Relaxed structures from a DFT study of CO adsorbed on bare MgO(100)

They can include metastable forms and reference structures, such as a clean host or a free molecule. Learned potentials proposed many of the starting structures, and made any amorphous part.

A slab (CMg48O49), relaxed in r2SCAN+rVV10 with the first 32 atoms held:
98
Lattice="11.8655 0 0 0 11.8655 0 0 0 21" pbc="T T F"
O 1.464 1.476 5
O 4.431 1.476 5
O 7.397 1.476 5
O 10.364 1.476 5
Mg 2.948 2.96 5.04
Mg 5.915 2.96 5.04
Mg 8.881 2.96 5.04
Mg 11.847 2.96 5.04
O 1.464 4.442 5
O 4.431 4.442 5
O 7.397 4.442 5
O 10.364 4.442 5
Mg 2.948 5.926 5.04
Mg 5.915 5.926 5.04
Mg 8.881 5.926 5.04
Mg 11.847 5.926 5.04
O 1.464 7.408 5
O 4.431 7.408 5
O 7.397 7.408 5
O 10.364 7.408 5
Mg 2.948 8.892 5.04
Mg 5.915 8.892 5.04
Mg 8.881 8.892 5.04
Mg 11.847 8.892 5.04
O 1.464 10.375 5
O 4.431 10.375 5
O 7.397 10.375 5
O 10.364 10.375 5
Mg 2.948 11.859 5.04
Mg 5.915 11.859 5.04
Mg 8.881 11.859 5.04
Mg 11.847 11.859 5.04
Mg 1.462 1.473 7.123
Mg 4.431 1.477 7.119
Mg 7.398 1.476 7.119
Mg 10.366 1.473 7.123
O 2.948 2.959 7.12
O 5.914 2.96 7.12
O 8.88 2.96 7.119
O 11.848 2.959 7.12
Mg 1.465 4.443 7.119
Mg 4.431 4.443 7.119
Mg 7.397 4.443 7.12
Mg 10.363 4.443 7.119
O 2.948 5.925 7.12
O 5.914 5.926 7.12
O 8.88 5.926 7.12
O 11.847 5.925 7.12
Mg 1.465 7.409 7.119
Mg 4.431 7.409 7.119
Mg 7.398 7.409 7.119
Mg 10.364 7.409 7.119
O 2.949 8.891 7.119
O 5.914 8.892 7.12
O 8.88 8.891 7.119
O 11.847 8.891 7.12
Mg 1.462 10.377 7.123
Mg 4.432 10.374 7.118
Mg 7.398 10.375 7.119
Mg 10.366 10.377 7.123
O 2.948 11.859 7.12
O 5.914 11.859 7.119
O 8.88 11.859 7.12
O 11.848 11.859 7.13
O 1.473 1.485 9.249
O 4.432 1.476 9.24
O 7.396 1.476 9.24
O 10.357 1.485 9.24
Mg 2.952 2.963 9.199
Mg 5.915 2.959 9.2
Mg 8.879 2.961 9.198
Mg 11.845 2.965 9.193
O 1.465 4.444 9.24
O 4.432 4.443 9.241
O 7.397 4.443 9.24
O 10.364 4.444 9.24
Mg 2.948 5.926 9.2
Mg 5.915 5.926 9.2
Mg 8.881 5.926 9.2
Mg 11.847 5.927 9.199
O 1.465 7.407 9.24
O 4.431 7.409 9.24
O 7.397 7.409 9.24
O 10.364 7.407 9.24
Mg 2.949 8.89 9.198
Mg 5.915 8.892 9.2
Mg 8.88 8.892 9.198
Mg 11.847 8.89 9.198
O 1.474 10.368 9.239
O 4.433 10.375 9.239
O 7.396 10.375 9.24
O 10.356 10.367 9.236
Mg 11.839 11.849 9.249
Mg 2.953 11.856 9.193
Mg 5.915 11.858 9.199
Mg 8.879 11.858 9.198
C 0.264 0.326 11.608
O 0.584 0.702 12.622

A slab (CMg48O49), relaxed in r2SCAN+rVV10 with the first 32 atoms held:
98
Lattice="11.8655 0 0 0 11.8655 0 0 0 21" pbc="T T F"
O 1.464 1.476 5
O 4.431 1.476 5
O 7.397 1.476 5
O 10.364 1.476 5
Mg 2.948 2.96 5.04
Mg 5.915 2.96 5.04
Mg 8.881 2.96 5.04
Mg 11.847 2.96 5.04
O 1.464 4.442 5
O 4.431 4.442 5
O 7.397 4.442 5
O 10.364 4.442 5
Mg 2.948 5.926 5.04
Mg 5.915 5.926 5.04
Mg 8.881 5.926 5.04
Mg 11.847 5.926 5.04
O 1.464 7.408 5
O 4.431 7.408 5
O 7.397 7.408 5
O 10.364 7.408 5
Mg 2.948 8.892 5.04
Mg 5.915 8.892 5.04
Mg 8.881 8.892 5.04
Mg 11.847 8.892 5.04
O 1.464 10.375 5
O 4.431 10.375 5
O 7.397 10.375 5
O 10.364 10.375 5
Mg 2.948 11.859 5.04
Mg 5.915 11.859 5.04
Mg 8.881 11.859 5.04
Mg 11.847 11.859 5.04
Mg 1.462 1.479 7.123
Mg 4.431 1.476 7.119
Mg 7.398 1.476 7.12
Mg 10.367 1.48 7.123
O 2.948 2.958 7.121
O 5.914 2.959 7.12
O 8.88 2.958 7.121
O 11.847 2.958 7.13
Mg 1.462 4.441 7.124
Mg 4.431 4.443 7.119
Mg 7.397 4.443 7.119
Mg 10.366 4.441 7.124
O 2.949 5.926 7.119
O 5.914 5.926 7.12
O 8.88 5.926 7.119
O 11.847 5.927 7.12
Mg 1.465 7.408 7.119
Mg 4.431 7.409 7.119
Mg 7.397 7.409 7.12
Mg 10.364 7.408 7.119
O 2.948 8.892 7.12
O 5.914 8.892 7.12
O 8.88 8.892 7.12
O 11.847 8.892 7.119
Mg 1.466 10.374 7.118
Mg 4.431 10.375 7.119
Mg 7.397 10.375 7.12
Mg 10.363 10.374 7.119
O 2.948 11.858 7.12
O 5.914 11.858 7.12
O 8.881 11.858 7.12
O 11.847 11.858 7.12
O 1.472 1.466 9.247
O 4.432 1.476 9.241
O 7.397 1.476 9.241
O 10.357 1.466 9.247
Mg 2.951 2.962 9.197
Mg 5.914 2.959 9.2
Mg 8.878 2.962 9.197
Mg 11.847 2.974 9.25
O 4.433 4.442 9.24
O 7.396 4.442 9.24
O 1.473 4.45 9.237
O 10.356 4.45 9.237
Mg 2.948 5.926 9.198
Mg 5.914 5.925 9.2
Mg 8.88 5.926 9.199
Mg 11.847 5.928 9.198
O 1.465 7.41 9.24
O 4.431 7.409 9.24
O 7.397 7.409 9.241
O 10.364 7.41 9.24
Mg 2.948 8.891 9.2
Mg 5.914 8.891 9.2
Mg 8.881 8.891 9.2
Mg 11.847 8.891 9.199
O 1.465 10.373 9.24
O 4.431 10.375 9.241
O 7.397 10.375 9.241
O 10.364 10.373 9.24
Mg 2.951 11.855 9.199
Mg 5.914 11.859 9.2
Mg 8.878 11.855 9.2
Mg 11.847 11.851 9.191
C 11.856 2.473 11.601
O -0.001 1.909 12.577

A slab (CMg48O49), relaxed in r2SCAN+rVV10 with the first 32 atoms held:
98
Lattice="11.8655 0 0 0 11.8655 0 0 0 21" pbc="T T F"
O 1.464 1.476 5
O 4.431 1.476 5
O 7.397 1.476 5
O 10.364 1.476 5
Mg 2.948 2.96 5.04
Mg 5.915 2.96 5.04
Mg 8.881 2.96 5.04
Mg 11.847 2.96 5.04
O 1.464 4.442 5
O 4.431 4.442 5
O 7.397 4.442 5
O 10.364 4.442 5
Mg 2.948 5.926 5.04
Mg 5.915 5.926 5.04
Mg 8.881 5.926 5.04
Mg 11.847 5.926 5.04
O 1.464 7.408 5
O 4.431 7.408 5
O 7.397 7.408 5
O 10.364 7.408 5
Mg 2.948 8.892 5.04
Mg 5.915 8.892 5.04
Mg 8.881 8.892 5.04
Mg 11.847 8.892 5.04
O 1.464 10.375 5
O 4.431 10.375 5
O 7.397 10.375 5
O 10.364 10.375 5
Mg 2.948 11.859 5.04
Mg 5.915 11.859 5.04
Mg 8.881 11.859 5.04
Mg 11.847 11.859 5.04
Mg 1.463 1.475 7.122
Mg 4.431 1.476 7.119
Mg 7.398 1.476 7.119
Mg 10.366 1.475 7.123
O 2.948 2.96 7.119
O 5.915 2.959 7.12
O 8.88 2.96 7.12
O 11.847 2.96 7.12
Mg 1.465 4.443 7.119
Mg 4.431 4.443 7.12
Mg 7.397 4.443 7.12
Mg 10.364 4.443 7.12
O 2.948 5.926 7.12
O 5.914 5.926 7.12
O 8.881 5.926 7.12
O 11.847 5.926 7.12
Mg 1.465 7.409 7.119
Mg 4.431 7.409 7.12
Mg 7.397 7.409 7.12
Mg 10.364 7.409 7.12
O 2.948 8.892 7.119
O 5.915 8.892 7.12
O 8.88 8.892 7.119
O 11.847 8.891 7.12
Mg 1.463 10.377 7.122
Mg 4.431 10.375 7.119
Mg 7.398 10.375 7.119
Mg 10.366 10.377 7.123
O 2.949 11.858 7.12
O 5.915 11.858 7.12
O 8.88 11.858 7.12
O 11.847 11.858 7.126
O 1.468 1.48 9.24
O 4.432 1.476 9.241
O 7.397 1.476 9.241
O 10.361 1.479 9.241
Mg 2.948 2.959 9.198
Mg 5.914 2.959 9.2
Mg 8.881 2.959 9.199
Mg 11.847 2.96 9.196
O 1.465 4.443 9.241
O 4.431 4.443 9.241
O 7.397 4.443 9.241
O 10.364 4.443 9.241
Mg 2.948 5.926 9.2
Mg 5.914 5.926 9.2
Mg 8.881 5.926 9.2
Mg 11.847 5.926 9.2
O 1.465 7.408 9.241
O 4.431 7.409 9.241
O 7.397 7.409 9.241
O 10.364 7.408 9.241
Mg 2.948 8.892 9.199
Mg 5.914 8.892 9.2
Mg 8.881 8.892 9.199
Mg 11.847 8.892 9.197
O 1.468 10.372 9.24
O 4.432 10.375 9.241
O 7.397 10.375 9.241
O 10.361 10.372 9.241
Mg 2.949 11.858 9.196
Mg 5.915 11.858 9.2
Mg 8.88 11.858 9.197
Mg 11.848 11.859 9.228
O 0.021 0.02 11.721
C 0.063 0.05 12.847
